Relaxed structures: amorphous W40Ni25P25Si10

A learned potential made each cell by melting and quenching, and DFT then relaxed it at 0 K.

A cell of the glass, with its volume free (Ni24P24Si10W39), relaxed in r2SCAN:
97
Lattice="10.96 0 0 0 10.96 0 0 0 10.96" pbc="T T T"
Si 7.534 7.011 0.028
W 1.572 6.197 0.075
W 7.057 3.832 0.192
W 10.097 7.899 0.54
P 0.822 9.686 0.514
W 0.557 3.755 0.629
W 8.057 0.626 0.989
P 3.278 7.582 1.034
Ni 4.714 3.759 1.497
Ni 7.658 8.869 1.465
W 5.575 6.352 1.583
Si 9.061 3.749 1.656
P 6.238 2.205 1.907
Ni 4.379 9.332 1.874
Ni 10.263 1.827 1.995
W 2.61 2.212 1.96
Ni 2.52 4.925 2.196
W 10.885 5.696 2.347
W 9.82 10.161 2.313
W 8.18 6.297 2.357
W 1.295 8.35 2.402
Si 1.187 0.145 2.606
P 3.969 0.359 2.847
Ni 6.946 4.071 2.848
P 6.078 8.432 2.862
W 6.363 10.907 2.904
Ni 3.631 7.154 3.117
P 9.996 7.883 3.076
P 0.761 3.424 3.152
Si 4.393 4.885 3.443
Ni 4.749 2.342 3.599
Ni 8.714 0.801 3.864
Ni 2.674 9.921 3.867
Si 1.733 6.486 4.041
W 9.363 3.577 4.16
W 8.12 8.9 4.165
Ni 0.277 1.535 4.251
Ni 2.678 3.558 4.327
Si 7.041 2.207 4.509
W 5.883 6.796 4.517
P 7.746 5.339 4.69
Ni 9.639 6.435 4.661
Ni 4.89 9.574 4.677
Ni 2.736 1.173 4.998
Ni 5.793 4.086 4.967
Ni 0.603 4.871 5.018
Ni 10.252 10.265 5.026
P 1.141 8.871 5.051
P 3.623 7.757 5.161
W 7.041 10.912 5.81
P 4.601 0.508 5.891
P 6.31 8.672 6.044
Si 0.961 0.495 6.266
W 9.483 1.48 6.291
W 4.143 2.947 6.437
P 10.149 3.796 6.485
P 2.351 4.568 6.503
W 7.819 6.94 6.586
W 1.862 6.986 6.585
P 8.879 9.374 6.598
Ni 1.139 2.775 6.738
W 7.753 3.919 6.697
P 10.408 6.779 6.725
W 3.003 9.826 6.69
Si 5.526 5.231 6.79
P 7.249 1.777 7.328
W 4.641 7.485 7.302
W 0.222 9.18 7.329
Ni 9.44 5.383 8.028
W 5.358 0.623 8.188
Ni 10.921 0.875 8.413
W 6.763 8.952 8.407
W 2.861 1.856 8.505
W 8.411 0.133 8.59
W 5.586 3.358 8.642
W 3.65 5.386 8.558
W 0.99 5.129 8.687
W 9.17 7.816 8.835
Ni 2.481 8.119 8.849
P 4.32 9.436 8.83
W 6.849 5.945 8.885
Si 1.741 10.399 8.876
P 8.34 3.81 9.07
P 0.656 2.807 9.215
P 0.476 7.472 9.365
Si 6.758 1.598 10.062
W 4.86 7.395 10.174
W 9.528 2.158 10.359
P 8.134 9.441 10.448
Ni 10.037 10.473 10.419
W 2.93 3.475 10.527
P 4.924 4.918 10.599
W 9.462 5.38 10.681
W 5.74 10.348 10.732
P 3.687 0.963 10.832
Ni 2.987 9.632 10.795
W 1.201 1.005 10.924

A cell of the glass, with its volume free (Ni26P26Si10W41), relaxed in r2SCAN:
103
Lattice="11.2232 0 0 0 11.2232 0 0 0 11.2232" pbc="T T T"
W 3.89 2.204 0.018
P 9.577 4.569 0.063
Ni 7.476 4.006 0.361
Ni 5.473 7.535 0.415
W 1.155 8.561 0.402
Ni 3.682 9.198 0.42
W 2.094 0.017 0.482
P 8.644 0.3 0.57
W 1.211 2.536 0.558
W 6.673 10.05 0.837
Ni 8.083 7.654 0.962
W 3.224 4.489 1.384
Si 4.568 0.15 1.492
Ni 1.083 6.244 1.626
Ni 8.206 2.127 1.86
Ni 5.957 5.532 1.856
P 0.004 10.414 1.858
Si 10.459 2.468 1.959
Ni 3.476 7.135 1.995
W 5.522 3.034 2.081
Si 10.2 5.594 2.142
Si 4.825 8.895 2.334
W 10.284 8.168 2.447
Si 7.797 4.265 2.573
Ni 6.456 0.646 2.694
W 2.988 1.884 2.652
P 7.863 8.894 2.684
P 1.474 7.925 2.884
W 2.52 10.103 2.851
W 9.116 10.93 3.049
W 0.835 3.983 3.264
W 0.663 0.921 3.408
P 5.097 6.608 3.533
W 8.062 6.524 3.565
P 3.751 3.999 3.704
Ni 9.584 2.357 3.914
Si 7.299 2.228 3.964
Ni 6.168 8.43 4.06
W 4.802 10.701 4.068
Ni 4.928 2.076 4.448
Si 9.763 4.62 4.382
W 3.219 7.954 4.512
W 6.193 4.547 4.56
W 0.319 9.37 4.576
Ni 10.499 6.843 4.788
P 2.924 0.882 4.857
W 8.672 8.895 4.995
P 1.455 5.959 5.073
Ni 7.522 0.306 5.258
Si 0.124 2.64 5.265
Ni 2.504 3.139 5.404
W 10.089 0.181 5.47
W 3.9 5.604 5.552
P 6.378 9.754 5.797
W 8.366 3.029 6.061
W 6.033 7.084 6.142
W 2.942 10.08 6.221
P 6.037 2.574 6.291
W 8.503 5.798 6.252
Ni 1.328 1.027 6.356
Ni 5.264 0.539 6.47
W 1.257 7.841 6.677
P 9.942 7.856 6.775
P 3.754 7.84 6.925
P 0.628 10.204 6.955
P 8.516 0.957 7.293
Ni 10.544 2.278 7.315
P 3.671 3.956 7.277
Ni 1.761 5.245 7.276
Si 1.484 2.964 7.522
W 6.181 4.69 7.532
W 8.279 9.712 7.542
P 9.818 4.305 7.556
W 5.226 9.464 7.927
P 3.717 0.244 7.998
P 7.409 7.081 8.014
Ni 10.657 6.211 8.07
Ni 10.303 11.168 8.131
Ni 4.022 6.05 8.289
Ni 6.803 0.62 8.597
W 4.855 2.367 8.619
W 10.824 8.832 8.942
Si 1.365 6.824 9.056
W 8.243 5.238 9.268
W 2.29 9.51 9.339
W 1.952 1.243 9.353
P 7.016 3.159 9.411
P 10.761 1.62 9.455
W 11.134 3.935 9.496
W 2.732 4.057 9.539
P 6.962 9.972 9.663
Ni 8.185 8.08 9.767
P 4.471 8.215 9.776
W 4.692 11.051 10.187
W 5.171 4.731 10.497
Ni 10.751 6.504 10.62
W 10.873 10.865 10.7
W 3.097 6.563 10.807
W 6.503 1.592 11.121
Ni 9.59 2.328 11.113
P 7.018 6.182 11.107
P 1.23 4.934 11.216
P 9.889 8.541 11.173

A cell of the glass, with its volume free (Ni24P24Si10W39), relaxed in r2SCAN:
97
Lattice="11.0003 0 0 0 11.0003 0 0 0 11.0003" pbc="T T T"
Ni 5.933 5.913 0.126
W 6.655 3.315 0.449
W 1.266 6.403 0.36
P 9.044 2.523 0.692
Ni 5.145 8.459 0.692
P 5.284 10.654 0.678
W 4.268 1.905 0.87
Ni 8.127 5.591 1.135
Ni 2.315 4.173 1.206
P 10.289 5.349 1.334
W 1.276 1.632 1.421
P 4.592 4.322 1.441
P 7.01 7.485 1.381
Si 9.351 10.058 1.368
Ni 3.095 10.589 1.476
W 3.549 6.552 1.716
W 7.074 0.878 1.755
W 9.844 7.606 1.778
W 1.292 8.42 2.247
Ni 9.804 1.055 2.347
P 3.67 8.841 2.594
Ni 7.663 9.208 2.601
W 10.748 3.52 2.668
P 0.799 10.7 2.715
W 7.999 3.232 2.758
W 6.256 5.401 2.796
Ni 3.226 1.429 3.242
W 5.44 2.708 3.23
P 2.037 3.24 3.194
W 1.407 5.698 3.244
W 5.285 10.674 3.287
Ni 9.06 5.479 3.542
W 5.643 7.869 3.468
Ni 10.018 9.643 3.504
P 8.344 0.07 3.67
Si 8.372 7.514 4.054
W 0.766 1.423 4.307
Si 4.089 5.556 4.322
Ni 2.994 7.578 4.332
W 2.578 10.237 4.41
W 0.257 7.622 4.671
Ni 7.069 4.191 4.837
Ni 3.283 3.502 4.888
W 9.468 2.948 5.011
W 7.081 1.437 5.09
Ni 4.469 0.941 5.339
Si 10.494 5.268 5.253
W 7.225 9.441 5.251
Ni 9.515 0.034 5.618
W 6.34 6.548 5.592
P 5.369 3.03 5.667
Ni 4.657 9.016 5.744
Si 1.012 3.395 5.857
P 9.516 8.814 5.927
W 1.888 5.688 6.004
P 0.753 10.746 6.118
Ni 2.354 1.545 6.523
Si 4.025 6.941 6.519
W 1.946 8.612 6.463
P 6.049 10.995 6.691
Ni 10.873 1.642 6.845
Si 3.534 10.622 6.959
P 8.176 6.02 7.053
Si 8.565 1.661 7.162
W 7.224 3.84 7.29
W 4.124 4.281 7.257
Si 6.395 8.468 7.416
W 9.956 4.161 7.573
W 10.346 6.98 7.618
Ni 8.532 9.468 7.854
W 1.741 3.492 8.282
W 5.788 5.919 8.28
Ni 4.294 8.508 8.28
W 1.415 10.9 8.536
W 2.594 6.427 8.597
P 1.113 8.45 8.67
W 3.742 1.765 8.809
P 10.8 2.037 8.881
P 8.084 0.399 9.117
P 5.802 3.034 9.094
P 0.533 5.417 9.145
P 3.763 10.43 9.252
Ni 8.594 2.741 9.433
P 8.687 7.888 9.394
Ni 6.506 7.886 9.633
Si 7.792 4.972 9.834
Ni 6.152 1.019 10.135
W 4.019 4.451 10.084
P 4.363 7.049 10.133
Ni 9.734 6.145 10.242
P 2.346 2.73 10.517
W 10.607 8.845 10.522
W 10.106 0.585 10.615
W 2.548 8.686 10.556
W 0.06 3.581 10.747
W 7.519 9.825 10.774
P 1.334 10.72 10.951

A cell of the glass, with its volume free (Ni26P26Si10W41), relaxed in r2SCAN:
103
Lattice="11.2345 0 0 0 11.2345 0 0 0 11.2345" pbc="T T T"
W 10.161 3.015 0.117
P 0.308 5.108 0.102
P 8.656 10.256 0.065
Ni 5.112 8.947 0.171
Ni 4.712 0.345 0.34
Si 2.505 10.912 0.34
W 7.867 5.72 0.501
P 7.1 3.463 0.72
P 5.96 7.067 0.869
P 10.85 8.854 0.874
W 3.269 2.422 1.146
W 5.071 4.737 1.169
Ni 10.277 6.57 1.328
Ni 8.593 8.543 1.407
W 2.251 5.499 1.471
P 10.006 0.988 1.826
P 2.692 7.879 1.932
Ni 8.423 2.374 2.048
P 5.656 10.557 1.983
W 1.148 1.208 2.181
W 5.924 1.886 2.209
P 9.306 4.546 2.159
W 1.213 9.868 2.354
Ni 6.296 8.55 2.549
W 8.095 10.907 2.565
P 1.617 3.627 2.749
W 3.804 0.578 3.005
W 4.381 6.477 3.014
Ni 10.616 2.982 3.052
W 6.914 4.459 3.146
Ni 8.383 6.82 3.163
W 10.13 8.902 3.303
W 4.121 3.527 3.48
P 10.633 6.549 3.579
Ni 1.285 7.503 3.796
Ni 3.21 9.019 3.814
P 6.455 6.78 4.019
W 10.71 0.353 4.102
Si 7.778 8.735 4.377
W 8.125 1.697 4.492
W 6.285 10.798 4.455
Ni 1.929 11.113 4.48
W 9.386 4.829 4.708
W 2.586 5.281 4.675
W 1.408 2.482 4.971
Si 0.616 9.384 5.118
P 4.041 10.517 5.131
Ni 5.359 5.224 5.234
W 5.565 2.056 5.281
P 10.282 2.61 5.309
P 0.467 4.717 5.423
P 7.131 3.872 5.459
Ni 9.812 7.528 5.493
P 2.712 7.572 5.536
W 5.126 8.137 5.524
W 9.362 10.142 5.749
Ni 3.24 1.192 5.989
Si 3.717 3.608 6.15
Ni 7.091 9.383 6.541
Ni 0.586 0.139 6.58
Si 7.413 0.459 6.565
Ni 9.56 1.295 6.943
P 9.62 5.978 6.942
P 6.11 6.447 7.032
W 8.764 3.708 7.156
Ni 1.668 4.419 7.151
W 3.739 6.023 7.244
Ni 11.108 8.964 7.276
P 1.673 1.99 7.446
W 5.036 10.826 7.351
Si 2.554 10.907 7.623
W 6.021 4.016 7.671
Si 8.815 8.329 7.703
W 2.799 8.381 7.851
P 4.873 1.922 8.064
W 5.585 8.323 8.446
Si 10.475 10.932 8.388
Ni 7.01 1.623 8.479
Ni 3.595 3.77 8.566
W 7.86 6.08 8.633
P 10.363 2.883 8.762
P 0.6 7.625 8.816
W 7.98 10.437 8.839
W 10.701 5.231 8.938
Ni 1.222 3.246 9.171
Ni 1.224 10.249 9.234
W 2.124 5.944 9.44
Ni 9.287 1.281 9.521
W 3.024 1.355 9.6
W 7.996 3.653 9.733
W 5.341 5.663 9.705
Ni 3.654 10.077 9.686
Ni 10.318 8.906 9.796
Si 5.813 10.629 9.892
P 3.853 7.63 9.981
W 7.538 8.178 10.226
W 5.339 2.68 10.42
P 9.566 6.834 10.364
Si 3.303 4.25 10.721
P 1.143 2.007 11.019
W 1.806 8.443 10.981
W 7.4 1.125 11.139
W 10.972 11.196 11.103

A cell of the glass, with its volume free (Ni24P24Si10W39), relaxed in r2SCAN:
97
Lattice="11.0167 0 0 0 11.0167 0 0 0 11.0167" pbc="T T T"
W 2.296 9.899 0.003
W 3.612 1.286 0.159
Ni 7.486 5.22 0.37
W 8.711 9.084 0.426
Si 3.562 5.785 0.586
W 10.06 6.477 0.683
P 4.619 9.814 1.128
P 7.68 0.102 1.156
W 5.247 3.241 1.179
P 1.256 1.152 1.317
W 7.971 2.596 1.275
W 10.81 3.372 1.687
W 2.58 3.518 1.668
W 0.271 9.074 1.671
W 9.994 0.424 1.963
Ni 6.004 7.876 2.085
W 5.582 0.78 2.17
W 1.331 6.022 2.247
P 8.253 7.452 2.223
P 6.591 4.721 2.32
W 3.195 8.042 2.267
W 9.007 5.086 2.562
W 2.933 10.967 2.56
W 4.19 5.404 2.983
W 8.11 9.655 3.207
P 9.216 2.363 3.323
Ni 10.277 7.373 3.312
W 0.979 2.023 3.7
W 3.898 2.514 3.651
P 1.258 8.356 3.751
P 0.072 4.885 3.924
P 4.826 7.569 4.043
W 6.604 2.783 4.066
P 6.67 0.27 4.246
W 6.826 6.157 4.186
Ni 0.644 10.441 4.167
Ni 2.17 4.392 4.276
P 9.554 0.141 4.402
Ni 2.558 6.832 4.677
P 2.664 0.633 4.804
P 8.612 7.885 4.805
W 3.326 9.352 4.925
Ni 9.396 5.744 5.05
W 4.771 4.693 5.436
P 7.777 4.411 5.585
W 9.197 2.365 5.714
P 5.435 10.27 5.706
P 5.202 2.36 6.037
W 2.755 2.777 6.141
Ni 5.499 8.079 6.146
P 0.461 2.018 6.159
W 0.329 4.482 6.443
P 10.619 9.846 6.457
Ni 1.554 10.923 6.529
P 1.231 7.061 6.597
Ni 2.662 5.374 6.654
Ni 4.059 0.555 6.796
W 9.845 7.557 6.868
Ni 6.966 3.165 7.16
W 6.697 5.921 7.291
P 7.54 8.135 7.25
Si 8.058 0.862 7.36
Si 4.365 6.502 7.433
Si 3.23 9.556 7.411
Ni 9.053 4.774 7.505
Ni 6.654 10.079 7.464
Ni 4.498 3.988 7.899
W 10.539 0.745 8.07
Ni 5.88 1.275 8.216
P 10.536 3.193 8.322
W 0.946 8.845 8.301
Si 2.043 4.034 8.415
W 9.063 9.654 8.537
Si 3.452 1.908 8.624
W 0.156 6.051 8.723
Ni 2.007 0.17 8.948
Ni 6.117 8.147 8.969
Si 7.555 4.366 9.178
Ni 3.068 6.072 9.234
P 3.224 8.279 9.214
Ni 8.048 2.172 9.297
W 8.535 6.766 9.363
W 4.557 10.415 9.495
Si 5.647 2.995 9.657
W 5.548 5.628 9.721
Si 7.042 10.313 9.797
P 10.47 8.286 10.045
W 1.162 2.257 10.16
Ni 3.563 3.805 10.217
W 9.695 4.144 10.39
Ni 10.874 10.643 10.449
Si 9.734 1.574 10.665
Ni 6.258 1.157 10.754
W 1.261 4.848 10.751
W 1.626 7.453 10.892
P 6.747 7.42 10.984
Ni 4.533 7.899 10.957

A cell of the glass, with its volume free (Ni26P26Si10W41), relaxed in r2SCAN:
103
Lattice="11.2322 0 0 0 11.2322 0 0 0 11.2322" pbc="T T T"
W 10.175 0.414 0.134
P 5.439 4.91 0.484
Si 10.285 6.219 0.622
W 9.806 3.486 0.66
Ni 0.084 8.381 0.812
W 5.323 10.967 0.787
Ni 8.042 5.597 0.859
P 5.897 8.5 0.868
Ni 1.274 10.981 0.907
W 3.09 9.051 1.091
P 2.724 6.448 1.214
W 8.684 8.238 1.484
P 6.006 1.863 1.615
Ni 0.779 5 1.575
P 2.422 3.262 1.711
P 8.385 10.766 1.827
W 3.37 0.875 1.92
P 11.173 1.709 1.855
Ni 4.502 3.401 1.894
Ni 4.721 7.149 2.154
Ni 10.441 10.231 2.38
Ni 6.068 5.114 2.549
W 8.908 1.757 2.586
P 8.139 4.118 2.562
Ni 6.79 9.505 2.808
Si 7.12 7.02 2.865
P 10.576 8.06 2.948
Ni 9.352 6.028 2.981
Si 1.679 10.06 3.014
W 1.598 7.264 3.063
Ni 2.165 4.378 3.577
P 0.022 4.936 3.643
Ni 0.248 0.744 3.734
W 4.313 10.407 3.695
P 6.543 0.317 3.836
W 6.466 2.753 3.799
P 3.721 8.083 3.877
Si 4.481 4.523 4.025
P 1.535 2.452 4.299
Ni 11.23 9.402 4.545
W 8.78 10.662 4.55
P 9.761 1.532 4.799
Si 4.39 1.647 4.845
W 9.21 3.926 4.81
W 5.617 6.923 4.832
Ni 10.858 6.705 4.857
Si 8.338 6.349 4.958
W 2.399 0.438 5.176
Ni 2.288 9.105 5.19
Si 6.684 9.32 5.164
W 2.396 6.319 5.387
Si 9.658 8.469 5.9
P 7.423 2.882 6.047
Ni 0.119 2.283 6.055
Ni 5.173 3.27 6.113
W 2.599 3.649 6.112
Ni 4.606 9.22 6.129
W 6.325 0.643 6.217
P 4.451 5.408 6.375
Ni 7.554 7.71 6.525
W 6.882 5.132 6.588
P 0.729 5.374 6.891
W 10.976 10.604 6.879
W 8.922 1.269 7.044
W 0.657 7.935 7.014
Ni 8.162 10.036 6.953
P 3.132 7.908 7.103
Si 10.118 3.934 7.246
P 1.446 1.143 7.37
W 3.816 1.655 7.648
P 4.763 10.7 7.717
W 2.43 10.174 7.835
W 5.389 7.007 8.038
P 7.935 6.27 8.283
W 6.844 2.774 8.402
W 1.312 3.371 8.441
P 7.041 8.917 8.387
W 4.497 4.252 8.48
W 2.521 5.968 8.476
W 9.458 8.238 8.45
W 6.652 0.256 9.004
W 9.324 11.025 9.031
Si 0.076 6.767 9.192
Ni 0.646 0.64 9.328
W 10.013 2.616 9.333
W 0.55 9.392 9.652
P 3.092 2.411 9.793
Ni 6.546 5.176 9.837
Ni 9.349 5.564 9.782
W 5.242 9.349 9.814
P 2.889 8.902 9.922
P 8.046 3.718 10.311
Ni 0.415 4.867 10.357
W 7.467 7.584 10.378
W 3.239 0.186 10.493
W 5.325 2.6 10.576
W 4.433 6.803 10.62
Ni 1.74 7.177 10.646
P 9.599 9.041 10.657
W 2.891 4.592 10.907
Ni 7.739 10.172 11.048
W 7.737 1.449 11.157
W 1.066 2.386 11.172
